Relaxed crystal structures

CeCu6Si2 (P4/mmm), relaxed in r2SCAN:
{"group": "P4/mmm", "cell": {"a": 4.071, "c": 7.732}, "sites": [["Ce", "1a", 0, 0, 0], ["Cu", "1b", 0, 0, 0.5], ["Cu", "1d", 0.5, 0.5, 0.5], ["Cu", "4i", 0, 0.5, 0.3152], ["Si", "2h", 0.5, 0.5, 0.1569]]}

Cu13Si2 (Cmcm), relaxed in r2SCAN:
{"group": "Cmcm", "cell": {"a": 12.582, "b": 13.3, "c": 4.132}, "sites": [["Cu", "4c", 0, 0.1097, 0.25], ["Cu", "4c", 0, 0.4452, 0.25], ["Cu", "4c", 0, 0.7765, 0.25], ["Si", "8g", 0.1998, 0.117, 0.25], ["Cu", "8g", 0.2011, 0.4468, 0.25], ["Cu", "8g", 0.2016, 0.7808, 0.25], ["Cu", "8g", 0.3983, 0.1118, 0.25], ["Cu", "8g", 0.3985, 0.4448, 0.25], ["Cu", "8g", 0.4014, 0.7776, 0.25]]}
